Relaxed point defects in CdCuAlTe3 (I-42d)

Each is one defect in a periodic cell, named by the atoms that it adds and removes. Nearby atoms may have rearranged, and its site needn't be the most stable one. Unless it was free, the lattice is the bulk crystal's, which may come from another functional.

One Te vacancy (Al16Cd16Cu16Te47, charge +2), relaxed in r2SCAN:
95
Lattice="0 12.3646 0 12.3646 6.1823 0 3.0911 -3.0911 -18.7269" pbc="T T T"
Cd 12.264 6.168 -18.711
Cd 9.264 9.298 -18.724
Cd 12.411 12.322 -18.72
Te 10.82 1.479 -16.954
Te 13.858 4.588 -16.999
Te 7.813 4.678 -17.004
Te 4.605 7.723 -16.938
Te 10.768 7.743 -16.935
Te 14.022 10.787 -16.894
Te 7.714 10.883 -16.927
Al 12.34 3.054 -15.491
Cu 3.129 6.212 -15.474
Cu 9.271 6.197 -15.48
Al 6.171 9.266 -15.503
Al 12.364 9.251 -15.501
Cu 9.347 12.326 -15.519
Cu 2.671 -0.391 -15.151
Al 6.718 3.567 -14.971
Te 7.802 1.441 -14.048
Te 10.776 4.646 -14.043
Te 4.611 4.69 -13.961
Te 7.774 7.746 -14.031
Te 13.963 7.747 -14.005
Te 4.614 10.832 -14.035
Te 10.79 10.804 -14.036
Te 13.964 13.902 -14.034
Cu 9.21 3.118 -12.645
Cu 3.074 9.304 -12.6
Cu 9.281 9.278 -12.586
Al 12.353 12.381 -12.555
Al 6.152 0.001 -12.492
Cu 3.111 3.093 -12.543
Al 12.35 6.189 -12.532
Al 6.173 6.288 -12.468
Te 10.763 13.958 -11.162
Te 4.607 1.573 -11.099
Te 7.744 4.65 -11.131
Te 13.925 4.624 -11.133
Te 4.573 7.817 -11.087
Te 10.779 7.753 -11.126
Te 7.766 10.807 -11.136
Te 13.932 10.816 -11.145
Cd 12.366 9.28 -9.359
Cd 9.283 12.379 -9.359
Cd 12.355 15.447 -9.365
Cd 3.071 -0.012 -9.342
Cd 6.195 3.106 -9.336
Cd 3.085 6.176 -9.347
Cd 9.292 6.183 -9.336
Cd 6.195 9.309 -9.332
Te 1.528 1.53 -7.587
Te 4.656 4.673 -7.581
Te 10.849 4.658 -7.587
Te 1.516 7.694 -7.594
Te 7.705 7.698 -7.595
Te 10.831 10.849 -7.592
Te 4.647 10.861 -7.58
Te 7.714 13.88 -7.586
Al 3.101 3.089 -6.166
Al 3.088 9.267 -6.185
Al 9.258 9.279 -6.175
Al 9.284 15.452 -6.17
Cu 6.182 6.193 -6.141
Cu 12.363 6.194 -6.15
Cu 6.172 12.38 -6.14
Cu 12.35 12.37 -6.146
Te 4.642 1.505 -4.678
Te 1.545 4.692 -4.71
Te 7.747 4.698 -4.712
Te 4.633 7.686 -4.7
Te 10.798 7.671 -4.714
Te 1.556 10.872 -4.723
Te 7.708 10.871 -4.703
Te 10.815 13.852 -4.686
Al 6.223 3.102 -3.26
Cu 3.09 6.178 -3.289
Al 12.359 9.271 -3.303
Cu 3.1 12.343 -3.259
Cu 9.25 12.36 -3.255
Al 12.378 15.469 -3.272
Cu 9.273 6.181 -3.244
Al 6.172 9.279 -3.236
Te 1.454 1.43 -1.853
Te 4.648 4.7 -1.824
Te 1.606 7.716 -1.818
Te 7.722 7.686 -1.804
Te 10.72 10.738 -1.836
Te 4.624 10.853 -1.774
Te 7.747 13.884 -1.777
Te 10.79 16.993 -1.808
Cd 3.4 2.691 -0.42
Cd 11.992 12.647 -0.378
Cd 6.253 6.12 -0.006
Cd 3.065 9.325 -0.004
Cd 12.32 18.479 -0.003

One Te vacancy (Al16Cd16Cu16Te47, charge -2), loosely relaxed in r2SCAN:
95
Lattice="0 12.3646 0 12.3646 6.1823 0 3.0911 -3.0911 -18.7269" pbc="T T T"
Cd 5.455 0.273 -18.702
Cd 9.18 9.395 -18.702
Cd 12.527 12.185 -18.671
Cd 4.261 2.385 -17.521
Te 13.841 4.618 -17.075
Te 7.539 10.999 -17.095
Te 10.816 1.443 -17.019
Te 4.624 7.696 -16.983
Te 10.809 7.804 -17.002
Te 14.211 10.599 -17.034
Te 7.824 4.716 -16.943
Al 5.931 3.256 -15.651
Al 12.313 3.068 -15.586
Al 6.19 9.316 -15.619
Al 12.426 9.348 -15.601
Cu 9.161 12.373 -15.577
Cu 3.058 6.165 -15.543
Cu 9.325 6.276 -15.536
Cu 2.72 -0.309 -15.285
Te 7.677 1.648 -14.176
Te 10.77 4.666 -14.088
Te 7.777 7.797 -14.085
Te 4.607 10.858 -14.093
Te 10.763 10.865 -14.133
Te 13.944 13.935 -14.102
Te 13.967 7.78 -14.047
Te 4.58 4.811 -13.928
Cu 9.207 3.121 -12.683
Cu 3.071 9.322 -12.652
Al 6.199 0.089 -12.649
Cu 3.113 3.154 -12.581
Al 12.362 6.2 -12.608
Cu 9.294 9.329 -12.647
Al 12.335 12.402 -12.637
Al 6.183 6.31 -12.539
Te 13.927 4.643 -11.153
Te 7.748 4.67 -11.157
Te 10.786 7.768 -11.17
Te 13.886 10.836 -11.159
Te 7.751 10.858 -11.194
Te 10.756 13.968 -11.203
Te 4.613 1.585 -11.144
Te 4.59 7.858 -11.11
Cd 3.105 0.007 -9.364
Cd 6.2 3.119 -9.37
Cd 3.091 6.196 -9.396
Cd 9.286 6.191 -9.368
Cd 12.363 9.272 -9.361
Cd 6.198 9.358 -9.362
Cd 9.289 12.383 -9.389
Cd 12.351 15.446 -9.393
Te 1.533 1.511 -7.578
Te 4.633 4.666 -7.599
Te 10.839 4.655 -7.595
Te 1.52 7.69 -7.608
Te 7.693 7.709 -7.611
Te 10.816 10.839 -7.595
Te 4.643 10.859 -7.556
Te 7.737 13.894 -7.594
Al 3.087 3.094 -6.123
Cu 12.376 6.148 -6.122
Cu 6.167 6.186 -6.134
Al 3.09 9.24 -6.141
Al 9.258 9.255 -6.148
Cu 12.371 12.342 -6.13
Cu 6.215 12.369 -6.125
Al 9.301 15.446 -6.118
Te 4.668 1.506 -4.686
Te 1.54 4.669 -4.665
Te 7.723 4.676 -4.689
Te 4.616 7.651 -4.652
Te 10.798 7.656 -4.703
Te 1.536 10.794 -4.671
Te 7.745 10.857 -4.666
Te 10.832 13.835 -4.662
Cu 3.134 12.301 -3.297
Al 6.185 3.108 -3.154
Cu 9.277 6.152 -3.221
Al 6.187 9.254 -3.204
Al 12.289 9.273 -3.185
Cu 9.352 12.265 -3.166
Cu 3.063 6.184 -3.136
Al 12.434 15.342 -3.109
Te 1.534 1.431 -1.921
Te 7.741 7.682 -1.77
Te 4.637 10.838 -1.78
Te 7.773 13.854 -1.781
Te 10.805 16.958 -1.777
Te 4.554 4.562 -1.721
Te 11.011 10.964 -1.677
Te 1.456 7.524 -1.597
Cd 9.292 9.429 -0.153
Cd 3.097 9.186 -0.071
Cd 0.04 12.338 -0.06
Cd 6.122 6.138 -0.013

One Te vacancy (Al16Cd16Cu16Te47, charge +1, atomic moments summing to 0.5 μB), relaxed in r2SCAN:
95
Lattice="0 12.3646 0 12.3646 6.1823 0 3.0911 -3.0911 -18.7269" pbc="T T T"
Cd 12.231 6.177 -18.685
Cd 9.28 9.256 -18.695
Cd 12.421 12.319 -18.704
Te 7.696 4.564 -17.098
Te 10.823 1.479 -16.957
Te 13.86 4.593 -17.001
Te 4.603 7.719 -16.953
Te 10.705 7.67 -16.868
Te 14.02 10.776 -16.877
Te 7.728 10.864 -16.926
Al 12.355 3.04 -15.494
Cu 9.07 6.023 -15.463
Al 12.348 9.217 -15.511
Al 6.151 9.271 -15.507
Cu 9.351 12.328 -15.502
Cu 3.154 6.201 -15.449
Cu 2.678 -0.393 -15.144
Al 7.293 4.085 -14.491
Te 7.716 1.43 -14.159
Te 10.784 4.624 -14.049
Te 4.661 4.673 -14.019
Te 7.737 7.745 -14.024
Te 13.977 7.754 -14.003
Te 4.61 10.826 -14.018
Te 10.794 10.787 -14.043
Te 13.969 13.893 -14.036
Cu 9.061 3.139 -12.737
Cu 3.163 3.131 -12.577
Al 12.359 6.187 -12.551
Cu 3.066 9.295 -12.592
Cu 9.276 9.265 -12.591
Al 12.345 12.376 -12.563
Al 6.208 0.025 -12.536
Al 6.092 6.259 -12.497
Te 13.933 10.807 -11.157
Te 10.726 13.976 -11.217
Te 4.618 1.565 -11.122
Te 13.917 4.623 -11.13
Te 7.702 4.667 -11.093
Te 10.776 7.734 -11.132
Te 4.564 7.828 -11.061
Te 7.761 10.785 -11.135
Cd 3.09 -0.005 -9.365
Cd 3.068 6.172 -9.357
Cd 12.362 9.284 -9.382
Cd 9.291 12.381 -9.401
Cd 12.328 15.417 -9.398
Cd 6.175 3.085 -9.33
Cd 9.291 6.177 -9.325
Cd 6.196 9.311 -9.327
Te 1.531 1.528 -7.606
Te 10.853 4.642 -7.59
Te 4.641 4.672 -7.583
Te 1.501 7.693 -7.596
Te 7.704 7.699 -7.585
Te 4.641 10.863 -7.574
Te 10.827 10.854 -7.609
Te 7.721 13.863 -7.597
Al 3.089 3.09 -6.169
Cu 12.371 6.191 -6.167
Al 3.079 9.265 -6.187
Al 9.262 9.284 -6.18
Al 9.277 15.441 -6.176
Cu 6.175 6.184 -6.14
Cu 6.176 12.377 -6.141
Cu 12.341 12.364 -6.145
Te 4.639 1.508 -4.69
Te 1.538 4.692 -4.704
Te 7.743 4.685 -4.715
Te 4.629 7.685 -4.703
Te 10.812 7.674 -4.728
Te 1.55 10.872 -4.724
Te 7.716 10.872 -4.703
Te 10.804 13.846 -4.683
Al 6.219 3.093 -3.253
Cu 3.087 6.176 -3.279
Cu 9.29 6.172 -3.269
Al 12.352 9.274 -3.29
Cu 3.092 12.359 -3.27
Al 12.372 15.464 -3.273
Al 6.174 9.278 -3.238
Cu 9.247 12.358 -3.232
Te 1.465 1.447 -1.846
Te 4.666 4.702 -1.825
Te 1.605 7.736 -1.822
Te 7.75 7.69 -1.832
Te 10.722 10.741 -1.809
Te 4.631 10.874 -1.801
Te 7.742 13.879 -1.757
Te 10.794 16.995 -1.808
Cd 3.423 2.699 -0.402
Cd 12.009 12.661 -0.361
Cd 6.277 6.163 -0.002
Cd 3.109 9.339 -0.006
Cd 12.33 18.486 -0.001

One Te vacancy (Al16Cd16Cu16Te47, charge -1, atomic moments summing to 0.5 μB), relaxed in r2SCAN:
95
Lattice="0 12.3646 0 12.3646 6.1823 0 3.0911 -3.0911 -18.7269" pbc="T T T"
Cd 9.187 9.393 -18.714
Cd 12.535 12.21 -18.693
Cd 5.733 0.339 -18.639
Cd 4.114 2.526 -17.874
Te 13.83 4.614 -17.062
Te 7.558 10.991 -17.061
Te 10.831 1.434 -17.015
Te 7.792 4.674 -16.972
Te 4.611 7.691 -16.981
Te 10.769 7.783 -16.995
Te 14.182 10.591 -17.034
Al 5.965 3.141 -15.747
Al 12.318 3.054 -15.566
Al 6.165 9.302 -15.599
Al 12.403 9.31 -15.588
Cu 9.19 12.373 -15.566
Cu 3.049 6.149 -15.55
Cu 9.285 6.236 -15.531
Cu 2.688 -0.34 -15.246
Te 7.661 1.613 -14.192
Te 10.754 4.643 -14.088
Te 7.761 7.774 -14.09
Te 4.589 10.837 -14.079
Te 10.763 10.848 -14.127
Te 13.948 13.909 -14.097
Te 4.575 4.702 -14.033
Te 13.944 7.76 -14.036
Cu 9.195 3.099 -12.683
Al 6.182 0.063 -12.636
Cu 3.107 3.134 -12.592
Al 6.172 6.229 -12.596
Al 12.343 6.176 -12.594
Cu 3.066 9.288 -12.634
Cu 9.282 9.306 -12.647
Al 12.337 12.383 -12.623
Te 7.737 4.643 -11.165
Te 10.773 7.751 -11.164
Te 7.745 10.839 -11.194
Te 13.902 10.825 -11.159
Te 10.744 13.949 -11.202
Te 4.606 1.576 -11.145
Te 13.919 4.622 -11.149
Te 4.598 7.786 -11.147
Cd 3.098 -0.002 -9.361
Cd 6.187 3.107 -9.363
Cd 3.082 6.197 -9.38
Cd 9.264 6.181 -9.367
Cd 6.183 9.318 -9.38
Cd 12.361 9.266 -9.369
Cd 9.272 12.371 -9.382
Cd 12.326 15.447 -9.386
Te 1.531 1.513 -7.578
Te 4.637 4.672 -7.593
Te 10.827 4.665 -7.581
Te 1.517 7.711 -7.6
Te 7.699 7.717 -7.6
Te 10.827 10.846 -7.597
Te 4.662 10.86 -7.563
Te 7.728 13.893 -7.582
Al 3.084 3.101 -6.13
Cu 6.17 6.194 -6.134
Cu 12.37 6.165 -6.113
Al 3.085 9.276 -6.141
Al 9.273 9.268 -6.144
Cu 6.218 12.365 -6.1
Cu 12.37 12.355 -6.132
Al 9.29 15.45 -6.116
Te 4.652 1.511 -4.675
Te 1.546 4.686 -4.662
Te 7.721 4.687 -4.678
Te 4.621 7.681 -4.668
Te 10.819 7.685 -4.674
Te 10.835 13.843 -4.656
Te 1.539 10.838 -4.645
Te 7.776 10.871 -4.641
Al 6.188 3.1 -3.166
Cu 3.07 6.213 -3.168
Cu 9.28 6.171 -3.224
Al 6.187 9.277 -3.21
Al 12.319 9.304 -3.161
Cu 3.096 12.37 -3.236
Cu 9.384 12.286 -3.132
Al 12.415 15.375 -3.126
Te 1.571 1.538 -1.801
Te 7.758 7.715 -1.779
Te 4.635 10.863 -1.784
Te 7.775 13.867 -1.773
Te 10.814 16.992 -1.774
Te 4.596 4.634 -1.742
Te 1.486 7.565 -1.626
Te 11.045 10.974 -1.606
Cd 3.106 9.228 -0.071
Cd 9.279 9.43 -0.125
Cd 6.197 6.156 -0.011
Cd 0.04 12.356 -0.041

One Cd vacancy (Al16Cd15Cu16Te48, charge -2), relaxed in r2SCAN:
95
Lattice="0 12.3646 0 12.3646 6.1823 0 3.0911 -3.0911 -18.7269" pbc="T T T"
Cd 6.184 0.001 -18.724
Cd 9.172 3.208 -18.644
Cd 3.197 9.151 -18.647
Te 7.569 4.79 -17.061
Te 4.799 7.573 -17.065
Te 4.614 1.557 -16.962
Te 10.774 1.556 -16.973
Te 13.963 4.621 -16.974
Te 10.768 7.712 -16.962
Te 7.752 10.809 -16.96
Te 13.966 10.833 -16.964
Al 6.248 3.14 -15.583
Cu 9.196 6.124 -15.569
Cu 3.173 6.243 -15.569
Al 6.117 9.223 -15.584
Al 12.367 9.274 -15.569
Cu 3.102 0.001 -15.528
Al 12.366 3.091 -15.54
Cu 9.269 12.359 -15.527
Te 7.777 1.541 -14.064
Te 4.596 4.627 -14.059
Te 10.753 4.639 -14.079
Te 7.769 7.735 -14.061
Te 13.954 7.725 -14.07
Te 4.588 10.815 -14.058
Te 10.779 10.814 -14.064
Te 13.976 13.904 -14.083
Al 6.182 -0.001 -12.607
Cu 3.094 3.089 -12.614
Cu 9.274 3.085 -12.61
Al 6.182 6.183 -12.613
Al 12.356 6.174 -12.613
Cu 3.087 9.271 -12.607
Cu 9.269 9.269 -12.613
Al 12.376 12.369 -12.612
Te 7.751 4.622 -11.152
Te 10.795 7.736 -11.154
Te 13.935 10.804 -11.152
Te 10.801 13.919 -11.151
Te 4.607 1.553 -11.147
Te 13.927 4.623 -11.148
Te 4.611 7.738 -11.146
Te 7.751 10.804 -11.147
Cd 3.091 -0.006 -9.358
Cd 6.176 3.097 -9.37
Cd 3.092 6.18 -9.362
Cd 9.273 6.176 -9.37
Cd 6.181 9.271 -9.364
Cd 12.368 9.268 -9.37
Cd 9.273 12.362 -9.364
Cd 12.365 15.452 -9.36
Te 1.541 1.53 -7.574
Te 4.648 4.659 -7.574
Te 10.828 4.661 -7.582
Te 1.539 7.704 -7.58
Te 7.727 7.705 -7.583
Te 4.65 10.84 -7.579
Te 10.836 10.839 -7.585
Te 7.717 13.895 -7.586
Al 3.094 3.094 -6.102
Cu 6.181 6.193 -6.127
Cu 12.368 6.182 -6.128
Al 3.092 9.275 -6.112
Al 9.272 9.281 -6.121
Cu 6.18 12.376 -6.127
Cu 12.369 12.361 -6.124
Al 9.278 15.452 -6.12
Te 7.724 4.684 -4.666
Te 4.643 7.684 -4.668
Te 10.825 7.685 -4.668
Te 1.54 10.866 -4.669
Te 7.722 10.873 -4.669
Te 10.829 13.862 -4.667
Te 4.636 1.486 -4.646
Te 1.548 4.698 -4.644
Al 6.173 3.098 -3.169
Cu 9.274 6.186 -3.202
Cu 3.028 6.264 -3.16
Al 12.375 9.27 -3.167
Cu 3.156 12.285 -3.165
Cu 9.273 12.371 -3.215
Al 6.129 9.339 -3.146
Al 12.421 15.395 -3.143
Te 1.565 1.492 -1.764
Te 4.62 4.69 -1.764
Te 7.719 7.703 -1.771
Te 10.826 10.866 -1.75
Te 10.827 17.027 -1.772
Te 1.699 7.891 -1.662
Te 4.479 10.655 -1.667
Te 7.72 13.869 -1.748
Cd 0.122 6.282 -0.088
Cd 6.062 12.262 -0.086
Cd 9.269 9.265 0.001
Cd 9.285 15.464 0.001

One Al vacancy (Al15Cd16Cu16Te48, charge -3), loosely relaxed in r2SCAN:
95
Lattice="0 12.3646 0 12.3646 6.1823 0 3.0911 -3.0911 -18.7269" pbc="T T T"
Te 4.609 1.547 -16.96
Te 7.752 4.655 -16.972
Te 4.615 7.716 -16.966
Te 10.798 7.716 -16.961
Te 7.757 10.815 -16.959
Te 13.937 10.826 -16.958
Te 10.785 1.539 -16.942
Te 13.951 4.64 -16.944
Cu 3.106 0 -15.499
Al 6.183 3.105 -15.523
Al 12.369 3.089 -15.504
Cu 3.087 6.19 -15.505
Cu 9.273 6.181 -15.507
Al 6.178 9.271 -15.512
Al 12.369 9.267 -15.517
Cu 9.264 12.358 -15.503
Te 7.768 1.549 -14.054
Te 10.776 10.815 -14.051
Te 4.596 4.649 -14.046
Te 10.778 4.644 -14.041
Te 7.77 7.72 -14.045
Te 13.956 7.718 -14.047
Te 4.591 10.813 -14.03
Te 13.963 13.913 -14.031
Al 6.188 0.004 -12.555
Cu 3.094 3.093 -12.604
Cu 9.263 3.099 -12.593
Cu 9.283 9.26 -12.591
Al 12.361 12.36 -12.555
Al 6.162 6.204 -12.533
Al 12.387 6.163 -12.534
Cu 3.095 9.27 -12.534
Te 4.604 1.561 -11.149
Te 7.747 4.626 -11.131
Te 13.936 4.631 -11.089
Te 4.615 7.733 -11.083
Te 10.802 7.737 -11.13
Te 7.758 10.794 -11.15
Te 13.945 10.804 -11.148
Te 10.792 13.935 -11.15
Cd 9.277 12.362 -9.356
Cd 3.245 -0.079 -9.265
Cd 6.158 3.09 -9.334
Cd 9.273 6.182 -9.319
Cd 2.937 6.263 -9.26
Cd 12.391 9.275 -9.335
Cd 6.094 9.427 -9.269
Cd 12.453 15.307 -9.267
Te 1.547 1.507 -7.595
Te 4.642 4.679 -7.59
Te 10.862 4.663 -7.599
Te 7.691 7.711 -7.601
Te 10.827 10.84 -7.582
Te 7.732 13.895 -7.582
Te 1.627 7.801 -7.462
Te 4.563 10.752 -7.466
Al 3.094 3.092 -6.161
Al 9.24 9.277 -6.157
Cu 6.144 12.321 -6.238
Cu 12.407 12.42 -6.236
Al 9.315 15.459 -6.156
Cu 6.166 6.207 -6.072
Cu 12.389 6.168 -6.07
Te 4.613 7.731 -4.752
Te 1.576 10.824 -4.751
Te 4.637 1.479 -4.699
Te 1.551 4.708 -4.701
Te 7.746 4.677 -4.689
Te 10.806 7.694 -4.691
Te 7.703 10.862 -4.69
Te 10.844 13.869 -4.685
Al 6.175 3.082 -3.252
Cu 3.167 6.227 -3.289
Al 6.139 9.163 -3.299
Al 12.378 9.287 -3.255
Cu 3.022 12.328 -3.288
Cu 9.273 12.365 -3.276
Al 12.417 15.569 -3.3
Cu 9.278 6.185 -3.225
Te 1.564 1.531 -1.791
Te 4.625 4.655 -1.79
Te 1.562 7.721 -1.83
Te 7.769 7.715 -1.763
Te 4.626 10.827 -1.831
Te 10.817 10.857 -1.792
Te 7.735 13.873 -1.792
Te 10.784 17.014 -1.761
Cd 0.033 6.222 -0.053
Cd 3.092 9.281 -0.066
Cd 6.156 12.322 -0.051
Cd 3.094 3.093 -0.021
Cd 6.192 6.185 -0.04
Cd 12.363 6.181 -0.043
Cd 9.304 9.276 -0.012
Cd 9.253 15.452 -0.012

One Al vacancy (Al15Cd16Cu16Te48, charge -2, atomic moments summing to 0.7 μB), relaxed in r2SCAN:
95
Lattice="0 12.3646 0 12.3646 6.1823 0 3.0911 -3.0911 -18.7269" pbc="T T T"
Te 4.609 1.544 -16.958
Te 7.752 4.655 -16.969
Te 4.615 7.714 -16.964
Te 10.795 7.716 -16.958
Te 7.756 10.82 -16.96
Te 13.937 10.825 -16.956
Te 10.788 1.537 -16.949
Te 13.947 4.644 -16.947
Cu 3.102 0.001 -15.498
Al 6.183 3.104 -15.518
Al 12.369 3.088 -15.504
Cu 3.088 6.189 -15.503
Cu 9.272 6.181 -15.504
Al 6.177 9.274 -15.51
Al 12.368 9.267 -15.511
Cu 9.268 12.361 -15.504
Te 7.774 1.55 -14.055
Te 4.593 4.648 -14.044
Te 10.78 4.644 -14.041
Te 7.768 7.721 -14.044
Te 13.957 7.718 -14.042
Te 4.587 10.815 -14.032
Te 10.773 10.815 -14.049
Te 13.963 13.913 -14.034
Al 6.189 0.005 -12.562
Cu 3.093 3.093 -12.599
Cu 9.27 3.098 -12.596
Cu 9.279 9.262 -12.592
Al 12.362 12.36 -12.561
Al 6.159 6.206 -12.536
Al 12.39 6.16 -12.535
Cu 3.095 9.27 -12.539
Te 4.602 1.556 -11.145
Te 7.748 4.625 -11.14
Te 13.941 4.626 -11.086
Te 4.612 7.737 -11.081
Te 10.802 7.738 -11.135
Te 7.754 10.796 -11.15
Te 13.948 10.81 -11.143
Te 10.795 13.934 -11.149
Cd 6.161 3.095 -9.351
Cd 9.276 12.363 -9.364
Cd 3.257 -0.099 -9.27
Cd 9.274 6.181 -9.34
Cd 2.93 6.281 -9.265
Cd 12.39 9.273 -9.349
Cd 6.083 9.439 -9.281
Cd 12.465 15.295 -9.279
Te 1.555 1.498 -7.599
Te 4.637 4.687 -7.598
Te 10.865 4.66 -7.609
Te 7.687 7.708 -7.61
Te 10.834 10.841 -7.584
Te 7.722 13.895 -7.587
Te 1.628 7.812 -7.434
Te 4.561 10.74 -7.436
Al 3.096 3.092 -6.168
Al 9.25 9.267 -6.177
Cu 6.15 12.312 -6.235
Cu 12.403 12.427 -6.231
Al 9.302 15.467 -6.174
Cu 6.166 6.208 -6.089
Cu 12.389 6.163 -6.09
Te 4.643 1.478 -4.703
Te 1.546 4.703 -4.705
Te 7.737 4.692 -4.688
Te 4.617 7.711 -4.726
Te 10.816 7.678 -4.691
Te 1.572 10.838 -4.73
Te 7.724 10.862 -4.695
Te 10.829 13.874 -4.691
Al 6.172 3.085 -3.25
Cu 3.154 6.217 -3.279
Al 6.15 9.194 -3.287
Cu 3.032 12.335 -3.279
Cu 9.274 12.369 -3.266
Al 12.404 15.541 -3.285
Cu 9.278 6.186 -3.223
Al 12.381 9.283 -3.249
Te 1.567 1.525 -1.791
Te 4.623 4.66 -1.792
Te 1.56 7.714 -1.823
Te 7.768 7.715 -1.776
Te 4.627 10.835 -1.824
Te 10.812 10.851 -1.795
Te 7.736 13.881 -1.796
Te 10.785 17.017 -1.771
Cd 3.092 9.279 -0.055
Cd 3.094 3.095 -0.013
Cd 0.022 6.209 -0.041
Cd 6.194 6.188 -0.032
Cd 12.36 6.178 -0.031
Cd 9.294 9.278 -0.007
Cd 6.165 12.336 -0.04
Cd 9.261 15.449 -0.008

One interstitial Te atom (Al16Cd16Cu16Te49, charge -2), loosely relaxed in r2SCAN:
97
Lattice="0 12.3646 0 12.3646 6.1823 0 3.0911 -3.0911 -18.7269" pbc="T T T"
Cd 6.159 0.022 -18.718
Cd 9.358 3.027 -18.651
Cd 15.447 3.141 -18.718
Cd 6.21 6.221 -18.697
Cd 9.363 9.245 -18.708
Cd 12.401 12.363 -18.674
Te 13.015 9.729 -18.14
Te 7.698 4.576 -16.962
Te 13.917 4.744 -17.014
Te 7.772 10.859 -16.98
Te 4.592 1.555 -16.909
Te 4.658 7.799 -16.944
Te 10.885 1.522 -16.846
Te 10.527 7.5 -16.83
Al 12.225 9.308 -15.583
Cu 3.049 0.02 -15.485
Al 6.222 9.332 -15.483
Al 6.163 3.1 -15.449
Al 12.471 3.188 -15.444
Cu 9.087 6.035 -15.378
Cu 9.273 12.337 -15.445
Te 13.585 11.5 -15.274
Cu 3.341 6.658 -15.105
Te 13.889 7.733 -14.069
Te 7.82 1.589 -14.023
Te 10.765 4.639 -13.986
Te 4.636 4.671 -13.955
Te 7.693 7.685 -13.982
Te 4.668 10.942 -14.027
Te 10.467 10.639 -13.936
Te 14.137 14.452 -13.752
Al 12.525 12.217 -13.01
Cu 3.053 3.076 -12.603
Al 12.368 6.211 -12.558
Al 6.246 0.066 -12.54
Cu 9.353 3.046 -12.516
Al 6.196 6.153 -12.465
Cu 9.069 9.182 -12.441
Cu 3.306 9.656 -12.3
Te 10.929 13.783 -11.282
Te 13.924 10.81 -11.177
Te 4.627 1.606 -11.141
Te 7.824 4.602 -11.079
Te 10.758 7.738 -11.102
Te 4.632 7.771 -11.06
Te 13.922 4.785 -10.955
Te 7.688 10.832 -11.028
Cd 12.347 15.351 -9.467
Cd 6.218 3.082 -9.352
Cd 3.045 6.164 -9.39
Cd 12.349 9.326 -9.412
Cd 9.373 12.413 -9.424
Cd 3.151 0.133 -9.271
Cd 9.327 6.159 -9.302
Cd 6.157 9.284 -9.273
Te 1.485 1.577 -7.575
Te 10.863 4.558 -7.609
Te 4.663 4.675 -7.618
Te 1.52 7.692 -7.581
Te 7.733 7.697 -7.573
Te 10.826 10.851 -7.568
Te 7.751 13.851 -7.593
Te 4.622 10.856 -7.532
Al 3.083 3.125 -6.19
Cu 12.375 6.113 -6.198
Cu 6.179 6.187 -6.15
Al 3.063 9.26 -6.138
Al 9.281 9.266 -6.14
Cu 6.207 12.359 -6.132
Cu 12.36 12.367 -6.116
Al 9.266 15.439 -6.134
Te 10.807 7.577 -4.761
Te 4.59 1.495 -4.75
Te 1.573 4.687 -4.691
Te 7.707 4.687 -4.698
Te 4.634 7.672 -4.696
Te 7.727 10.847 -4.666
Te 1.531 10.858 -4.675
Te 10.808 13.854 -4.651
Al 6.081 3.113 -3.28
Al 12.417 9.137 -3.349
Cu 3.1 6.197 -3.222
Cu 9.247 6.177 -3.224
Al 6.181 9.244 -3.202
Cu 3.117 12.332 -3.246
Cu 9.255 12.353 -3.201
Al 12.338 15.464 -3.194
Te 10.914 10.691 -1.971
Te 7.625 13.957 -1.891
Te 1.605 1.485 -1.8
Te 4.616 4.7 -1.755
Te 7.744 7.7 -1.755
Te 1.599 7.756 -1.793
Te 4.649 10.842 -1.783
Te 10.793 17.038 -1.755
Cd 0.134 6.116 -0.112
Cd 9.21 9.451 -0.012
